Relaxed structures: P-3m1 SrZn2As2(10-11) on Fd-3m Ge(110)

2 cells of SrZn2As2(10-11) on 3 of Ge(110), with [1-210] along [1-10]; the film is strained by +4.7% and −4.8% in the plane and −0.1% along its normal. The learned potential PET-MAD placed the film on the substrate, for up to three pairs of terminations. DFT then relaxed up to 6 Å on each side of the interface, with the rest of the substrate held and the rest of the film rigid, and the same atoms of each slab alone.

The interface (28 As, 66 Ge, 6 H, 14 Sr and 28 Zn atoms), relaxed in r2SCAN+rVV10:
142
Lattice="4.0008 0 0 0 16.974 0 0 0 57.6" pbc="T T F"
H 0.011 1.942 6.802
H 2.002 5.136 6.799
H 0.011 7.6 6.802
H 2.002 10.793 6.799
H 0.011 13.258 6.802
H 2.002 16.451 6.799
Ge 0.004 2.852 8.044
Ge 2.004 4.229 8.044
Ge 0.004 8.509 8.044
Ge 2.004 9.887 8.044
Ge 0.004 14.168 8.044
Ge 2.004 15.545 8.044
Ge 2.004 0.001 10.016
Ge 0.004 1.418 10.015
Ge 2.004 5.659 10.016
Ge 0.004 7.076 10.015
Ge 2.004 11.317 10.016
Ge 0.004 12.734 10.015
Ge 0.002 2.829 12.018
Ge 2.003 4.246 12.018
Ge 0.002 8.487 12.018
Ge 2.003 9.904 12.018
Ge 0.002 14.145 12.018
Ge 2.003 15.562 12.018
Ge 2 0 14.019
Ge 0 1.415 14.019
Ge 2 5.658 14.019
Ge 0 7.072 14.019
Ge 2 11.316 14.019
Ge 0 12.73 14.019
Ge 0 2.829 16.019
Ge 2 4.244 16.019
Ge 0 8.487 16.019
Ge 2 9.902 16.019
Ge 0 14.145 16.019
Ge 2 15.559 16.019
Ge 2 0 18.019
Ge 0 1.415 18.019
Ge 2 5.658 18.019
Ge 0 7.072 18.019
Ge 2 11.316 18.019
Ge 0 12.73 18.019
Ge 0 2.829 20.02
Ge 2 4.244 20.02
Ge 0 8.487 20.02
Ge 2 9.902 20.02
Ge 0 14.145 20.02
Ge 2 15.559 20.02
Ge 2 0 22.02
Ge 0 1.415 22.02
Ge 2 5.658 22.02
Ge 0 7.072 22.02
Ge 2 11.316 22.02
Ge 0 12.73 22.02
Ge 0 2.828 24.037
Ge 0 8.516 23.997
Ge 2 9.918 23.987
Ge 2.001 15.534 24.001
Ge 2.001 4.268 24.08
Ge 0 14.127 24.06
Ge 0 1.375 26.014
Ge 2.001 5.835 26.026
Ge 2.001 11.245 26.048
Ge 0 12.669 26.047
Ge 2.001 16.911 26.015
Ge 0 7.253 26.073
Ge 2.001 4.183 27.853
Ge 0.001 2.785 28.001
Ge 2.001 9.854 28.024
Ge 0.001 14.113 28.125
Ge 2.001 15.601 28.074
Ge 0 8.437 28.229
Zn 2.003 11.265 30.046
Zn 0.003 2.721 30.41
As 0.002 12.691 30.359
As 2.003 4.172 30.773
Sr 0.003 6.594 30.842
Sr 2.003 15.08 31.016
As 0.003 0.42 31.259
As 2.003 9.031 31.298
Zn 2.003 1.649 32.015
Zn 0.003 10.079 32.109
Zn 0.003 13.231 33.223
Zn 2.003 4.799 33.272
As 0.004 6.04 34.035
As 2.004 14.486 34.019
Sr 2.004 8.41 34.285
Sr 0.003 16.95 34.27
As 2.002 2.447 34.415
As 0.002 10.96 34.415
Zn 0.001 3.71 35.201
Zn 2.002 12.197 35.201
Zn 0.006 6.487 36.525
Zn 2.006 14.973 36.525
As 2.008 7.771 37.29
As 0.007 16.258 37.29
Sr 2.006 1.706 37.486
Sr 0.005 10.193 37.486
As 0.003 4.134 37.687
As 2.003 12.621 37.687
Zn 2.002 5.419 38.451
Zn 0.001 13.906 38.451
Zn 2.006 8.196 39.775
Zn 0.006 16.683 39.775
As 2.008 0.993 40.54
As 0.007 9.48 40.54
Sr 0.005 3.415 40.735
Sr 2.006 11.902 40.735
As 2.003 5.843 40.936
As 0.003 14.33 40.936
Zn 0.001 7.128 41.7
Zn 2.002 15.615 41.7
Zn 2.006 1.418 43.024
Zn 0.006 9.905 43.024
As 0.007 2.703 43.789
As 2.008 11.19 43.789
Sr 2.006 5.125 43.985
Sr 0.005 13.612 43.985
As 0.003 7.553 44.186
As 2.003 16.04 44.186
Zn 0.001 0.35 44.95
Zn 2.002 8.837 44.95
Zn 0.006 3.127 46.274
Zn 2.006 11.614 46.274
As 2.005 4.445 46.994
As 0.004 12.932 46.994
Sr 0.001 6.874 47.212
Sr 2.001 15.361 47.212
As 0.002 0.801 47.44
As 2.002 9.288 47.44
Zn 2.003 2.112 48.199
Zn 0.003 10.599 48.199
Zn 2.002 5.145 49.372
Zn 0.002 13.632 49.372
As 0.002 6.254 50.365
As 2.002 14.741 50.365
Sr 0 0.176 50.496
Sr 2 8.664 50.496
As 2.002 2.535 50.698
As 0.001 11.022 50.698
Zn 0.002 3.859 50.814
Zn 2.002 12.346 50.814

The strained slab of P-3m1 SrZn2As2(10-11) alone (28 As, 14 Sr and 28 Zn atoms), relaxed in r2SCAN+rVV10:
70
Lattice="4.0008 0 0 0 16.974 0 0 0 33.6" pbc="T T F"
Zn 0.007 3.055 6.759
As 2.007 4.367 6.829
Zn 2.008 11.542 6.759
As 0.007 12.854 6.829
Sr 0.007 6.712 7.051
Sr 2.007 15.199 7.051
As 0.007 0.647 7.181
As 2.007 9.134 7.181
Zn 2.007 1.734 8.151
Zn 0.007 10.22 8.152
Zn 2.009 4.808 9.324
Zn 0.009 13.295 9.324
As 0.009 6.091 10.104
As 2.01 14.578 10.104
Sr 0.008 0.016 10.325
Sr 2.009 8.503 10.325
As 2.009 2.465 10.531
As 0.008 10.952 10.531
Zn 0.008 3.766 11.267
Zn 2.009 12.253 11.267
Zn 0.013 6.543 12.591
Zn 2.014 15.03 12.591
As 2.015 7.827 13.356
As 0.014 16.314 13.356
Sr 2.013 1.762 13.551
Sr 0.012 10.249 13.551
As 0.01 4.19 13.752
As 2.01 12.677 13.752
Zn 2.009 5.475 14.516
Zn 0.008 13.962 14.516
Zn 2.014 8.252 15.84
Zn 0.013 16.739 15.84
As 2.015 1.05 16.605
As 0.014 9.537 16.605
Sr 0.012 3.472 16.801
Sr 2.013 11.959 16.801
As 2.01 5.9 17.002
As 0.01 14.387 17.002
Zn 0.008 7.184 17.766
Zn 2.009 15.671 17.766
Zn 2.014 1.474 19.09
Zn 0.013 9.961 19.09
As 0.014 2.759 19.855
As 2.015 11.246 19.855
Sr 2.013 5.181 20.05
Sr 0.012 13.668 20.05
As 0.01 7.609 20.251
As 2.01 16.096 20.251
Zn 0.008 0.407 21.015
Zn 2.009 8.894 21.015
Zn 0.013 3.183 22.339
Zn 2.014 11.671 22.339
As 2.012 4.501 23.059
As 0.012 12.988 23.059
Sr 0.008 6.93 23.277
Sr 2.008 15.417 23.277
As 0.009 0.857 23.506
As 2.01 9.344 23.506
Zn 2.011 2.169 24.264
Zn 0.01 10.656 24.264
Zn 2.01 5.201 25.438
Zn 0.009 13.688 25.438
As 0.009 6.311 26.43
As 2.009 14.798 26.43
Sr 0.007 0.233 26.561
Sr 2.007 8.72 26.561
As 2.009 2.592 26.764
As 0.009 11.079 26.764
Zn 0.009 3.915 26.88
Zn 2.009 12.402 26.88
